Relaxed structures from a DFT study of an O vacancy in amorphous In-Zn oxide (In:Zn = 2:1)

They can include metastable forms and reference structures, such as a clean host or a free molecule. Learned potentials proposed many of the starting structures, and made any amorphous part.

A periodic cell (In48O95Zn24, charge +2), relaxed in r2SCAN:
167
Lattice="12.9793 0 0 0 12.9793 0 0 0 12.9793" pbc="T T T"
O 10.51 5.234 0.036
O 1.395 10.065 0.066
O 3.25 12.835 0.072
In 7.471 1.671 0.248
O 0.878 1.899 0.361
Zn 10.193 3.323 0.384
In 12.544 11.052 0.518
O 11.02 12.582 0.532
O 2.245 7.022 0.594
In 4.309 7.68 0.565
In 10.271 8.686 0.571
O 4.79 5.664 0.749
O 8.987 10.471 0.699
Zn 7.189 9.81 0.782
O 12.003 7.336 0.891
O 8.392 3.299 1.014
In 2.737 4.944 0.985
Zn 7.52 6.624 0.967
O 5.474 1.366 1.06
O 6.29 8.175 1.146
O 3.99 9.771 1.187
Zn 1.999 0.619 1.328
In 0.211 3.402 1.639
In 5.966 12.335 1.668
O 7.944 0.262 1.843
Zn 0.738 7.224 1.841
O 9.17 7.404 1.894
O 0.887 11.963 1.963
O 11.204 3.713 2.109
O 11.307 10.075 2.127
In 2.2 10.299 2.1
In 10.675 5.865 2.161
In 9.703 11.929 2.173
O 1.02 5.233 2.45
O 3.676 3.984 2.662
O 7.101 5.681 2.7
O 6.59 10.572 2.656
Zn 8.144 3.897 2.871
In 5.077 5.507 2.933
O 2.846 0.952 3.023
O 3.945 7.345 2.957
In 5.104 9.145 2.968
In 4.655 2.173 3.051
O 1.107 8.761 3.083
O 0.104 2.021 3.287
Zn 12.882 12.843 3.351
O 10.997 -0.001 3.553
O 5.544 0.221 3.611
O 11.912 6.866 3.606
In 11.94 8.938 3.737
In 11.083 2.386 3.924
O 9.069 2.451 3.885
O 6.507 2.973 3.925
O 9.428 5.36 3.884
O 3.571 10.511 3.861
In 7.566 1.004 3.954
In 8.218 7.129 3.952
O 8.636 11.856 4.051
Zn 3.692 12.504 4.075
Zn 2.547 7.925 4.252
In 0.351 5.573 4.439
O 6.413 8.309 4.41
In 7.497 10.208 4.611
In 1.643 1.88 4.733
O 9.176 8.915 4.726
O 5.12 5.172 5.019
O 0.833 12.929 4.997
O 3.737 2.292 5.083
O 11.78 4.153 5.063
O 1.495 4.055 5.344
Zn 6.961 4.278 5.397
In 10.05 12.519 5.423
O 1.354 7.075 5.585
O 11.955 9.38 5.743
O 3.787 8.299 5.797
O 10.73 1.447 5.946
In 3.48 4.21 5.923
In 10.06 5.057 5.875
O 7.487 6.204 5.85
In 5.468 7.025 5.995
O 3.391 12.45 6.031
O 7.96 0.603 6.056
In 3.931 10.378 6.111
O 6.142 10.757 6.14
Zn 4.156 1.272 6.629
Zn 12.936 3.777 6.676
Zn 0.429 8.576 6.706
In 10.078 9.104 6.694
O 8.474 3.935 6.819
O 10.126 6.915 6.807
In 1.307 12.076 6.78
O 0.722 2.024 6.95
O 1.815 10.031 7.005
O 9.762 11.224 6.98
Zn 6.644 12.522 7.021
Zn 2.68 7.214 7.132
In 9.074 2.005 7.216
O 3.856 5.697 7.324
Zn 12.008 1.167 7.388
Zn 8.002 7.014 7.561
O 3.426 2.912 7.675
O 11.623 4.612 7.784
O 12.44 12.329 7.752
O 5.902 7.654 7.92
O 8.331 8.957 7.907
O 5.293 0.645 7.969
In 6.358 9.731 8.191
O 4.303 10.509 8.243
O 0.241 7.438 8.3
In 11.296 6.598 8.516
O 10.735 1.958 8.643
In 1.874 1.977 8.734
O 2.063 12.812 8.699
O 6.152 3.657 8.778
O 7.017 11.629 8.758
O 8.209 1.065 8.936
Zn 7.894 4.475 8.881
In 9.098 11.778 8.855
In 4.096 4.418 9.029
O 2.946 7.803 9.024
O 10.664 8.601 9.094
In 2.437 9.818 9.107
O 8.561 6.31 9.316
In 4.1 12.411 9.291
In 6.288 1.754 9.57
Zn 1.457 6.511 9.586
In 11.524 3.594 9.708
O 2.08 4.718 9.796
O 0.564 10.316 9.832
In 12.774 12.269 9.759
In 4.933 7.594 9.934
O 0.296 2.426 10.087
In 8.601 8.546 10.099
O 9.214 3.713 10.203
O 6.475 8.956 10.248
O 10.634 12.526 10.179
O 3.22 1.975 10.394
O 11.415 5.585 10.409
In 12.158 8.954 10.439
In 9.579 1.55 10.5
O 4.846 5.639 10.522
O 8.621 10.661 10.626
O 5.458 0.161 10.73
O 3.304 11.016 10.717
Zn 6.933 11.803 11.025
O 0.518 7.483 11.143
In 9.22 5.616 11.333
In 1.761 3.289 11.413
O 6.212 2.606 11.646
O 3.87 8.47 11.65
O 8.349 0.346 11.799
O 9.559 7.726 11.764
O 0.252 12.48 11.765
O 10.99 2.326 11.889
In 9.825 11.634 12.012
Zn 2.05 11.759 11.983
In 5.639 4.581 12.113
O 11.348 9.973 12.105
In 4.325 1.452 12.183
Zn 1.904 8.395 12.16
Zn 4.476 10.342 12.184
O 7.384 5.682 12.306
In 12.356 6.035 12.251
Zn 12.285 1.05 12.501
O 3.535 3.498 12.609
O 0.779 4.574 12.802
O 6.125 11.199 12.782

A periodic cell (In48O95Zn24, charge +2), relaxed in HSE06:
167
Lattice="12.9793 0 0 0 12.9793 0 0 0 12.9793" pbc="T T T"
O 10.526 5.188 0.042
O 3.195 12.869 0.039
O 1.379 10.084 0.062
In 7.446 1.668 0.216
O 0.798 1.864 0.429
Zn 10.201 3.279 0.369
In 4.32 7.666 0.544
In 12.531 11.046 0.548
O 10.999 12.547 0.53
O 2.265 7.001 0.597
In 10.273 8.672 0.612
O 4.792 5.662 0.746
O 8.996 10.464 0.745
Zn 7.178 9.834 0.755
Zn 7.528 6.632 0.949
O 12.004 7.301 0.88
O 5.463 1.352 1.038
O 8.396 3.256 0.992
In 2.75 4.933 1
O 6.291 8.181 1.116
O 3.974 9.747 1.167
Zn 1.977 0.611 1.346
In 0.204 3.391 1.661
In 5.984 12.351 1.655
O 7.937 0.274 1.826
Zn 0.743 7.175 1.825
O 9.183 7.373 1.913
O 0.876 11.94 1.996
O 11.204 3.705 2.118
O 11.343 10.022 2.116
In 2.206 10.3 2.082
In 10.674 5.842 2.168
In 9.682 11.956 2.174
O 1.052 5.19 2.462
O 6.556 10.584 2.639
O 3.721 3.981 2.651
O 7.104 5.667 2.691
Zn 8.139 3.865 2.845
In 5.09 5.51 2.93
O 3.966 7.335 2.948
In 5.095 9.141 2.931
O 2.843 0.972 3.03
O 1.151 8.741 3.045
In 4.658 2.17 3.062
O 0.087 2.043 3.344
Zn 12.885 12.852 3.397
O 5.549 0.234 3.591
O 11.963 6.84 3.567
O 10.992 12.938 3.561
In 12.043 8.905 3.683
O 3.577 10.508 3.838
In 7.559 1.009 3.949
O 9.079 2.419 3.851
O 6.516 2.967 3.931
O 9.434 5.367 3.91
In 8.195 7.111 3.931
In 11.079 2.42 3.955
O 8.606 11.86 4.036
Zn 3.687 12.507 4.062
Zn 2.582 7.936 4.244
In 0.378 5.566 4.442
O 6.394 8.315 4.372
In 7.451 10.223 4.579
O 9.093 8.909 4.685
In 1.643 1.908 4.753
O 5.131 5.187 5.019
O 0.869 12.957 5.026
O 3.73 2.298 5.094
O 11.779 4.191 5.084
O 1.511 4.075 5.37
Zn 6.976 4.304 5.399
In 10.007 12.543 5.409
O 1.377 7.088 5.563
O 11.964 9.306 5.676
O 3.817 8.329 5.793
O 10.724 1.45 5.948
In 3.5 4.212 5.933
In 10.06 5.09 5.901
O 7.499 6.246 5.857
O 8.004 0.599 6.045
In 5.489 7.048 5.973
O 3.422 12.431 6.014
In 3.98 10.392 6.113
O 6.185 10.766 6.175
In 10.059 9.066 6.538
Zn 4.144 1.264 6.642
Zn 12.917 3.806 6.702
Zn 0.437 8.584 6.7
O 8.488 3.947 6.805
O 10.106 6.945 6.849
In 1.355 12.09 6.79
O 9.884 11.161 6.903
O 0.707 2.062 6.974
O 1.833 10.047 7.012
Zn 2.707 7.239 7.106
Zn 6.735 12.56 7.103
In 9.072 2.015 7.223
O 3.87 5.722 7.303
Zn 12.01 1.157 7.377
Zn 7.996 7.074 7.594
O 3.425 2.931 7.685
O 11.57 4.639 7.795
O 12.502 12.342 7.766
O 5.959 7.697 7.881
O 5.306 0.64 7.967
O 8.422 9.087 7.986
In 6.38 9.761 8.213
O 4.335 10.52 8.25
O 0.224 7.438 8.279
In 11.289 6.626 8.553
O 10.73 1.919 8.654
In 1.867 1.989 8.742
O 2.141 12.856 8.651
O 6.105 3.742 8.798
In 9.213 11.264 8.835
O 7.159 11.639 8.795
O 8.084 1.322 8.928
Zn 7.899 4.46 8.901
In 4.086 4.473 9.013
O 2.956 7.842 9
In 2.442 9.846 9.095
O 8.525 6.335 9.349
O 10.65 8.567 9.255
In 4.113 12.415 9.284
In 6.191 1.837 9.565
Zn 1.452 6.568 9.578
In 11.466 3.59 9.709
O 2.107 4.791 9.779
O 0.557 10.292 9.822
In 12.68 12.194 9.76
In 4.915 7.61 9.917
O 0.303 2.54 10.072
O 10.556 12.374 10.11
O 9.243 3.737 10.202
In 8.559 8.444 10.202
O 6.46 8.929 10.225
In 9.53 1.468 10.422
O 3.205 2.036 10.395
O 11.422 5.587 10.42
O 4.826 5.677 10.53
In 12.18 8.945 10.512
O 5.429 0.198 10.713
O 8.601 10.539 10.727
O 3.288 11.027 10.701
Zn 6.963 11.877 10.997
O 0.527 7.474 11.169
In 1.775 3.388 11.363
In 9.223 5.575 11.367
O 3.871 8.473 11.648
O 6.167 2.628 11.655
O 0.203 12.473 11.725
O 8.338 0.318 11.787
O 10.914 2.241 11.843
O 9.478 7.668 11.881
In 9.807 11.598 12.028
Zn 2.014 11.776 11.953
In 5.623 4.601 12.098
O 11.344 9.954 12.145
In 4.287 1.471 12.181
Zn 1.913 8.396 12.189
Zn 4.468 10.351 12.174
O 7.384 5.642 12.312
In 12.353 6.005 12.254
Zn 12.26 1.044 12.498
O 3.503 3.511 12.611
O 0.776 4.561 12.815
O 6.117 11.224 12.764

A periodic cell (In48O95Zn24, charge +2), relaxed in r2SCAN:
167
Lattice="12.9793 0 0 0 12.9793 0 0 0 12.9793" pbc="T T T"
O 1.485 10.195 0.017
O 10.614 5.181 0.105
In 7.491 1.621 0.274
Zn 10.256 3.276 0.405
In 4.348 7.614 0.442
O 2.275 6.952 0.482
In 12.556 11.01 0.55
O 4.821 5.582 0.594
In 10.339 8.654 0.631
O 10.938 12.505 0.586
O 0.62 1.739 0.689
Zn 7.156 9.884 0.75
O 8.997 10.412 0.768
In 2.763 4.893 0.876
Zn 7.619 6.652 0.893
O 5.429 1.382 0.998
O 8.425 3.283 0.963
O 12.106 7.295 0.952
Zn 2.02 0.382 1.135
O 6.334 8.158 1.051
O 4.027 9.649 1.092
In 5.736 12.325 1.681
In 0.247 3.459 1.835
Zn 0.89 7.209 1.843
O 7.859 0.203 1.851
O 9.235 7.342 1.907
O 0.806 11.975 2.005
O 11.351 10.029 2.111
In 2.365 10.459 2.063
O 3.48 12.452 2.088
O 11.21 3.665 2.161
In 10.736 5.832 2.228
In 9.673 11.901 2.218
O 1.128 5.268 2.536
O 3.76 3.933 2.565
O 7.178 5.638 2.584
O 6.516 10.589 2.639
Zn 8.219 3.855 2.843
In 5.149 5.501 2.796
O 3.953 7.255 2.876
In 5.141 9.028 2.875
In 4.822 2.214 3.017
O 1.227 8.802 2.986
O 0.2 2.074 3.442
Zn 12.958 12.93 3.447
O 11.043 12.965 3.579
O 5.565 0.308 3.681
O 11.918 6.868 3.685
In 12.135 8.932 3.663
O 9.114 2.373 3.812
O 9.454 5.301 3.949
In 8.246 7.07 3.922
O 3.624 10.248 3.917
In 7.623 0.939 3.956
In 11.112 2.411 4.004
O 6.601 2.948 3.96
Zn 3.802 12.354 4.019
O 8.658 11.826 4.081
Zn 2.624 8.057 4.241
O 6.434 8.244 4.346
In 0.384 5.62 4.529
O 9.138 8.904 4.592
In 7.457 10.184 4.555
O 3.502 2.115 4.774
O 5.283 5.127 4.864
O 11.904 4.146 5.044
O 0.849 0.122 5.144
In 1.366 2.161 5.168
Zn 7.152 4.299 5.376
In 10.108 12.525 5.447
O 1.619 4.285 5.561
O 1.34 7.202 5.63
O 12.032 9.423 5.644
In 3.685 4.147 5.706
O 3.856 8.229 5.809
In 10.28 5.061 5.931
O 7.543 6.224 5.866
O 3.442 12.337 5.909
O 10.806 1.461 5.99
In 5.528 6.958 5.971
O 8.111 0.571 6.055
In 4.023 10.293 6.103
O 6.217 10.74 6.165
Zn 4.16 1.157 6.424
In 10.106 9.077 6.435
O 8.636 3.965 6.815
O 10.17 6.977 6.787
Zn 0.417 8.639 6.758
In 1.419 12.106 6.835
O 9.975 11.137 6.926
O 1.852 10.059 7.048
O 4.045 5.685 7.141
Zn 2.735 7.102 7.052
Zn 6.862 12.524 7.106
In 9.137 2 7.245
O 0.727 2.332 7.199
Zn 12.104 1.309 7.417
O 3.583 2.849 7.361
Zn 0.588 4.349 7.375
Zn 8.056 7.08 7.556
O 5.369 0.614 7.803
O 12.583 12.471 7.809
O 11.695 4.752 7.854
O 6.001 7.636 7.899
O 8.417 9.052 7.862
In 6.425 9.72 8.192
O 4.379 10.441 8.238
O 12.947 7.72 8.461
O 2.33 12.974 8.607
O 10.793 1.925 8.737
In 11.067 6.688 8.663
In 2.115 2.097 8.783
O 6.216 3.931 8.762
Zn 8.057 4.463 8.832
O 1.825 4.844 8.838
O 7.236 11.593 8.792
O 8.047 1.428 8.924
In 4.075 4.424 8.869
O 2.893 7.784 8.918
In 9.304 11.005 8.874
In 2.476 9.818 9.11
In 4.263 12.367 9.193
O 8.817 6.377 9.282
O 10.509 8.856 9.31
In 6.083 1.959 9.401
Zn 1.317 6.592 9.464
In 11.579 3.586 9.752
In 4.878 7.548 9.819
In 12.586 12.308 9.806
O 0.656 10.442 9.939
O 3.837 2.462 9.997
O 0.466 2.412 10.14
O 10.49 12.336 10.122
O 9.32 3.762 10.201
O 6.442 8.855 10.237
In 8.509 8.399 10.327
In 9.489 1.487 10.433
In 12.249 8.974 10.392
O 4.572 5.638 10.505
O 11.51 5.582 10.489
O 5.505 0.241 10.642
O 3.38 11.05 10.675
O 8.508 10.499 10.814
Zn 6.996 11.919 10.971
O 0.584 7.478 11.151
In 9.356 5.537 11.407
O 3.859 8.457 11.545
O 6.312 2.687 11.633
Zn 1.926 11.773 11.702
O 8.37 0.305 11.818
O 10.953 2.262 11.847
O 0.081 12.51 11.796
In 1.52 2.579 11.899
In 5.762 4.669 11.899
O 9.592 7.626 11.9
In 4.461 1.607 12.027
In 9.795 11.541 12.046
O 7.432 5.823 12.146
O 11.389 9.927 12.129
Zn 4.548 10.261 12.085
O 2.64 0.593 12.243
Zn 1.924 8.461 12.176
In 12.476 6.001 12.317
O 3.324 3.342 12.584
Zn 12.029 0.946 12.731
O 6.076 11.26 12.742
O 0.759 4.405 12.884

A periodic cell (In48O95Zn24, charge +2), relaxed in HSE06:
167
Lattice="12.9793 0 0 0 12.9793 0 0 0 12.9793" pbc="T T T"
O 1.48 10.2 0.017
O 10.6 5.186 0.103
In 7.471 1.614 0.266
Zn 10.246 3.286 0.408
In 4.349 7.603 0.448
O 2.283 6.937 0.501
O 4.816 5.58 0.582
In 10.338 8.648 0.635
In 12.552 10.992 0.558
O 10.935 12.473 0.579
O 0.606 1.74 0.699
Zn 7.151 9.894 0.755
O 9.002 10.417 0.773
In 2.768 4.885 0.883
Zn 7.625 6.666 0.892
O 12.104 7.279 0.929
O 5.421 1.375 0.987
O 8.42 3.244 0.966
O 6.326 8.163 1.048
Zn 2.014 0.37 1.131
O 4.007 9.628 1.094
In 5.726 12.334 1.676
O 7.849 0.203 1.846
In 0.235 3.453 1.845
Zn 0.876 7.181 1.848
O 9.245 7.346 1.925
O 0.801 11.966 2.01
O 11.374 9.984 2.096
In 2.363 10.455 2.062
O 3.48 12.43 2.081
O 11.213 3.693 2.174
In 10.733 5.841 2.227
In 9.653 11.917 2.211
O 3.802 3.929 2.54
O 1.145 5.232 2.55
O 7.176 5.642 2.59
O 6.489 10.596 2.637
Zn 8.22 3.842 2.831
In 5.157 5.506 2.795
O 3.969 7.249 2.877
In 5.135 9.025 2.865
In 4.84 2.226 3.029
O 1.237 8.798 2.977
O 0.167 2.089 3.473
Zn 12.945 12.924 3.467
O 11.967 6.863 3.64
O 11.034 12.891 3.588
O 5.568 0.326 3.666
In 12.164 8.922 3.653
O 9.134 2.346 3.788
In 7.627 0.942 3.947
In 8.235 7.067 3.921
O 3.625 10.235 3.916
In 11.109 2.462 4.038
O 6.62 2.944 3.961
O 9.457 5.317 3.957
Zn 3.817 12.341 4.011
O 8.632 11.827 4.074
Zn 2.635 8.059 4.242
O 6.426 8.242 4.327
In 0.393 5.615 4.529
In 7.436 10.183 4.536
O 9.095 8.901 4.618
O 3.503 2.134 4.772
O 5.271 5.125 4.861
O 0.885 0.13 5.142
O 11.885 4.186 5.07
In 1.374 2.164 5.169
Zn 7.147 4.307 5.383
In 10.081 12.525 5.436
O 1.622 4.281 5.55
O 1.354 7.192 5.625
O 12.017 9.382 5.628
In 3.68 4.153 5.717
O 3.867 8.235 5.813
In 10.259 5.09 5.941
O 7.54 6.23 5.866
O 3.462 12.329 5.901
O 10.798 1.447 5.992
In 5.532 6.961 5.96
O 8.112 0.577 6.051
In 4.028 10.291 6.103
O 6.219 10.729 6.155
Zn 4.143 1.16 6.437
In 10.095 9.085 6.423
O 8.652 3.955 6.809
O 10.165 6.991 6.803
Zn 0.42 8.635 6.752
In 1.443 12.124 6.836
O 10.001 11.144 6.93
O 1.854 10.079 7.047
O 4.071 5.684 7.137
Zn 2.758 7.096 7.055
Zn 6.836 12.524 7.079
In 9.14 1.996 7.249
O 0.733 2.336 7.198
Zn 12.105 1.314 7.424
O 3.577 2.858 7.359
Zn 0.597 4.352 7.385
Zn 8.052 7.098 7.567
O 5.372 0.623 7.805
O 12.628 12.494 7.828
O 11.702 4.768 7.874
O 6.009 7.659 7.875
O 8.444 9.085 7.894
In 6.429 9.722 8.191
O 4.386 10.453 8.231
O 12.963 7.714 8.455
O 2.376 0.028 8.572
O 10.791 1.936 8.743
In 11.078 6.696 8.668
In 2.115 2.113 8.789
O 6.221 3.906 8.753
Zn 8.057 4.456 8.849
O 1.86 4.877 8.81
O 7.214 11.602 8.774
O 8.059 1.45 8.936
In 4.092 4.423 8.862
O 2.916 7.808 8.92
In 9.258 11.05 8.851
In 2.48 9.828 9.093
In 4.272 12.368 9.185
O 8.795 6.37 9.287
In 6.084 1.952 9.4
O 10.533 8.756 9.367
Zn 1.334 6.608 9.466
In 11.566 3.606 9.742
In 4.889 7.556 9.817
In 12.549 12.244 9.801
O 0.648 10.415 9.921
O 3.834 2.479 9.991
O 0.483 2.492 10.142
O 10.474 12.318 10.108
O 9.334 3.77 10.217
O 6.459 8.842 10.21
In 8.528 8.411 10.318
In 9.493 1.504 10.442
In 12.267 8.948 10.412
O 4.624 5.642 10.475
O 11.5 5.591 10.499
O 5.489 0.252 10.636
O 3.369 11.048 10.659
O 8.511 10.512 10.791
Zn 6.99 11.94 10.995
O 0.59 7.462 11.165
In 9.354 5.555 11.407
O 6.285 2.694 11.641
O 3.873 8.44 11.557
Zn 1.919 11.779 11.692
O 8.374 0.313 11.816
O 0.07 12.501 11.767
O 10.939 2.241 11.864
In 1.493 2.587 11.916
In 5.768 4.677 11.899
O 9.509 7.638 11.946
In 4.44 1.627 12.018
In 9.795 11.524 12.038
O 11.392 9.918 12.128
Zn 4.525 10.256 12.094
O 2.629 0.603 12.243
O 7.446 5.776 12.174
Zn 1.931 8.447 12.196
In 12.47 5.98 12.319
O 3.29 3.337 12.589
Zn 12.024 0.922 12.73
O 6.059 11.26 12.746
O 0.747 4.405 12.908

A periodic cell (In48O95Zn24, charge +2), relaxed in r2SCAN:
167
Lattice="12.9793 0 0 0 12.9793 0 0 0 12.9793" pbc="T T T"
O 1.488 10.136 0.012
O 10.57 5.205 0.087
In 7.483 1.589 0.314
Zn 10.244 3.297 0.401
O 2.244 6.911 0.522
In 4.327 7.562 0.491
In 12.557 10.948 0.534
O 4.807 5.53 0.604
In 10.319 8.614 0.577
O 10.947 12.458 0.578
O 0.644 1.694 0.702
O 8.983 10.383 0.705
Zn 7.157 9.806 0.785
In 2.746 4.849 0.892
Zn 7.618 6.611 0.924
O 12.088 7.282 0.914
O 5.421 1.329 1.004
O 8.429 3.239 0.995
Zn 2.03 0.327 1.134
O 6.317 8.1 1.089
O 4.017 9.603 1.116
In 5.727 12.271 1.715
In 0.238 3.411 1.838
O 7.857 0.15 1.871
Zn 0.835 7.184 1.875
O 9.231 7.346 1.917
O 0.798 11.923 1.994
O 11.313 9.992 2.108
In 2.343 10.4 2.078
O 3.476 12.401 2.102
O 11.206 3.652 2.153
In 10.732 5.821 2.211
In 9.68 11.842 2.206
O 1.111 5.219 2.542
O 3.754 3.888 2.571
O 7.186 5.602 2.617
O 6.53 10.529 2.653
In 5.157 5.449 2.8
Zn 8.226 3.836 2.86
O 3.952 7.205 2.881
In 5.14 8.98 2.908
In 4.808 2.161 3.017
O 1.173 8.78 3.021
O 0.18 2.018 3.442
Zn 12.956 12.874 3.441
O 11.947 6.85 3.647
O 11.039 12.911 3.58
O 5.561 0.259 3.699
In 12.042 8.921 3.724
O 9.108 2.354 3.847
O 9.48 5.28 3.936
O 3.608 10.197 3.917
In 7.626 0.903 3.951
In 11.104 2.363 3.998
O 6.591 2.894 3.952
In 8.28 7.039 3.966
Zn 3.782 12.312 4.029
O 8.67 11.767 4.079
Zn 2.591 7.987 4.231
O 6.456 8.18 4.355
In 0.364 5.57 4.536
In 7.497 10.107 4.556
O 9.183 8.857 4.729
O 3.478 2.064 4.758
O 5.273 5.064 4.862
O 11.892 4.091 5.037
O 0.859 0.055 5.134
In 1.346 2.102 5.168
Zn 7.133 4.218 5.381
In 10.11 12.456 5.447
O 1.602 4.228 5.56
O 1.335 7.139 5.631
In 3.665 4.096 5.691
O 11.979 9.425 5.718
O 3.847 8.148 5.787
In 10.273 5.006 5.923
O 7.54 6.13 5.863
O 3.449 12.286 5.917
O 10.8 1.39 5.994
In 5.525 6.888 5.971
O 8.067 0.528 6.052
In 3.974 10.215 6.083
O 6.173 10.655 6.094
Zn 4.125 1.125 6.417
Zn 0.415 8.585 6.742
In 10.104 9.093 6.667
O 8.646 3.888 6.812
O 10.194 6.909 6.776
In 1.423 12.063 6.848
Zn 6.686 12.436 6.901
O 1.841 10.008 7.029
O 4.043 5.609 7.144
Zn 2.744 7.044 7.066
O 9.848 11.208 7.052
In 9.14 1.937 7.246
O 0.752 2.254 7.211
O 3.562 2.802 7.348
Zn 12.1 1.283 7.431
Zn 0.659 4.282 7.398
Zn 8.067 6.976 7.541
O 5.357 0.606 7.775
O 12.588 12.442 7.822
O 11.762 4.671 7.854
O 5.979 7.547 7.902
O 8.372 8.915 7.894
In 6.407 9.626 8.157
O 4.35 10.344 8.2
O 0.066 7.628 8.433
In 11.143 6.59 8.623
O 2.38 12.887 8.617
O 10.789 1.935 8.73
O 6.29 3.737 8.677
O 6.931 11.574 8.685
In 2.15 2.008 8.799
Zn 8.067 4.44 8.823
O 8.194 1.046 8.945
In 4.137 4.322 8.856
O 1.867 4.751 8.886
O 2.937 7.722 8.935
In 8.998 11.771 8.857
In 2.476 9.75 9.099
O 10.611 8.639 9.193
In 4.348 12.256 9.159
O 8.815 6.271 9.258
In 6.178 1.813 9.401
Zn 1.38 6.517 9.474
In 11.639 3.544 9.753
In 12.615 12.281 9.819
In 4.927 7.497 9.851
O 0.665 10.398 9.925
O 3.878 2.393 9.99
O 0.483 2.314 10.143
In 8.611 8.534 10.14
O 9.284 3.699 10.228
O 6.479 8.839 10.226
O 10.536 12.481 10.191
In 12.275 8.909 10.347
In 9.535 1.552 10.533
O 4.688 5.549 10.455
O 11.505 5.519 10.49
O 8.514 10.659 10.642
O 5.521 0.176 10.657
O 3.409 10.978 10.669
O 0.595 7.416 11.142
Zn 6.949 11.877 11.146
In 9.33 5.579 11.355
O 6.335 2.624 11.63
O 3.871 8.369 11.573
Zn 1.958 11.72 11.694
O 9.524 7.684 11.813
O 0.108 12.455 11.811
O 8.376 0.304 11.856
O 11.028 2.282 11.895
In 1.526 2.533 11.905
In 5.779 4.606 11.938
In 4.466 1.571 12.011
In 9.813 11.519 12.014
O 11.386 9.897 12.073
Zn 4.526 10.183 12.109
O 2.656 0.544 12.245
O 7.449 5.735 12.214
Zn 1.921 8.394 12.185
In 12.473 5.954 12.313
O 3.329 3.31 12.578
Zn 12.052 0.897 12.746
O 6.051 11.188 12.795
O 0.75 4.356 12.882

A periodic cell (In48O95Zn24, charge +2), relaxed in HSE06:
167
Lattice="12.9793 0 0 0 12.9793 0 0 0 12.9793" pbc="T T T"
O 1.482 10.142 0.015
O 10.562 5.202 0.086
In 7.466 1.585 0.304
Zn 10.239 3.299 0.403
O 2.258 6.894 0.532
In 4.332 7.551 0.485
In 12.554 10.936 0.547
O 4.808 5.528 0.588
In 10.321 8.61 0.587
O 10.944 12.431 0.578
O 0.63 1.697 0.713
O 8.988 10.385 0.725
Zn 7.15 9.823 0.786
In 2.755 4.841 0.894
Zn 7.619 6.621 0.917
O 12.088 7.263 0.899
O 5.415 1.325 0.993
O 8.426 3.207 0.992
Zn 2.025 0.317 1.132
O 6.311 8.107 1.078
O 3.997 9.579 1.112
In 5.719 12.284 1.705
In 0.229 3.408 1.848
O 7.848 0.153 1.865
Zn 0.832 7.154 1.874
O 9.238 7.341 1.924
O 0.796 11.916 2.003
O 11.34 9.951 2.096
In 2.345 10.398 2.074
O 3.478 12.379 2.095
O 11.211 3.677 2.165
In 10.73 5.828 2.211
In 9.665 11.854 2.205
O 3.794 3.883 2.544
O 1.131 5.186 2.556
O 7.179 5.604 2.615
O 6.496 10.538 2.647
Zn 8.226 3.823 2.844
In 5.159 5.455 2.798
O 3.964 7.199 2.879
In 5.129 8.976 2.89
In 4.827 2.175 3.029
O 1.191 8.772 3.006
O 0.151 2.036 3.474
Zn 12.942 12.869 3.465
O 11.986 6.842 3.611
O 11.031 12.843 3.59
O 5.564 0.278 3.682
In 12.091 8.907 3.701
O 9.128 2.328 3.816
In 7.631 0.906 3.939
O 9.474 5.296 3.94
O 3.609 10.182 3.917
In 11.103 2.416 4.033
O 6.611 2.895 3.952
In 8.257 7.036 3.953
Zn 3.803 12.296 4.021
O 8.643 11.766 4.07
Zn 2.606 7.993 4.235
O 6.439 8.178 4.333
In 0.374 5.567 4.537
In 7.463 10.112 4.533
O 9.122 8.854 4.725
O 3.483 2.083 4.761
O 5.259 5.064 4.86
O 0.883 0.067 5.141
O 11.871 4.136 5.062
In 1.359 2.106 5.17
Zn 7.128 4.231 5.386
In 10.078 12.464 5.435
O 1.605 4.225 5.552
O 1.345 7.134 5.628
In 3.661 4.102 5.708
O 11.963 9.377 5.688
O 3.857 8.157 5.795
In 10.245 5.04 5.926
O 7.536 6.141 5.866
O 3.463 12.278 5.908
O 8.074 0.537 6.04
O 10.796 1.382 5.994
In 5.528 6.893 5.96
In 3.986 10.217 6.088
O 6.177 10.653 6.091
Zn 4.115 1.123 6.432
In 10.075 9.092 6.607
Zn 0.411 8.584 6.74
O 8.659 3.878 6.807
O 10.192 6.924 6.792
In 1.443 12.078 6.849
Zn 6.699 12.441 6.905
O 1.842 10.026 7.032
O 9.875 11.206 7.038
O 4.07 5.609 7.143
Zn 2.765 7.038 7.067
In 9.147 1.932 7.249
O 0.757 2.261 7.208
Zn 12.104 1.279 7.433
O 3.561 2.807 7.352
Zn 0.657 4.285 7.406
Zn 8.057 7 7.558
O 5.364 0.601 7.779
O 12.628 12.454 7.844
O 11.763 4.69 7.877
O 5.982 7.575 7.878
O 8.402 8.94 7.913
In 6.422 9.634 8.157
O 4.361 10.363 8.199
O 0.06 7.634 8.436
In 11.145 6.602 8.631
O 2.412 12.924 8.584
O 10.792 1.935 8.734
O 6.292 3.723 8.691
O 6.97 11.57 8.671
In 2.142 2.028 8.804
Zn 8.072 4.426 8.838
O 8.195 1.07 8.944
In 4.145 4.323 8.856
O 1.896 4.793 8.851
O 2.948 7.747 8.934
In 9.018 11.714 8.852
In 2.482 9.763 9.085
In 4.341 12.267 9.155
O 8.8 6.264 9.265
O 10.613 8.598 9.278
In 6.18 1.808 9.395
Zn 1.384 6.538 9.476
In 11.616 3.56 9.744
In 4.93 7.505 9.837
In 12.578 12.214 9.818
O 0.658 10.37 9.914
O 3.862 2.411 9.989
O 0.499 2.402 10.147
O 9.304 3.698 10.238
In 8.612 8.53 10.163
O 6.489 8.822 10.201
O 10.52 12.449 10.182
O 4.727 5.558 10.43
In 12.287 8.889 10.378
In 9.538 1.542 10.524
O 11.498 5.526 10.499
O 5.508 0.188 10.644
O 8.512 10.654 10.656
O 3.396 10.981 10.656
O 0.598 7.404 11.159
Zn 6.951 11.902 11.156
In 9.333 5.587 11.358
O 6.307 2.634 11.639
O 3.883 8.358 11.577
Zn 1.95 11.728 11.689
O 0.097 12.449 11.787
O 8.377 0.311 11.854
O 11.006 2.251 11.905
In 1.502 2.541 11.922
In 5.788 4.618 11.927
O 9.466 7.686 11.859
In 4.446 1.591 12.002
In 9.809 11.504 12.022
O 11.387 9.892 12.085
Zn 4.509 10.181 12.111
O 2.647 0.554 12.247
O 7.465 5.702 12.225
Zn 1.929 8.385 12.205
In 12.466 5.935 12.315
O 3.296 3.304 12.584
Zn 12.046 0.878 12.747
O 6.037 11.194 12.793
O 0.74 4.358 12.906
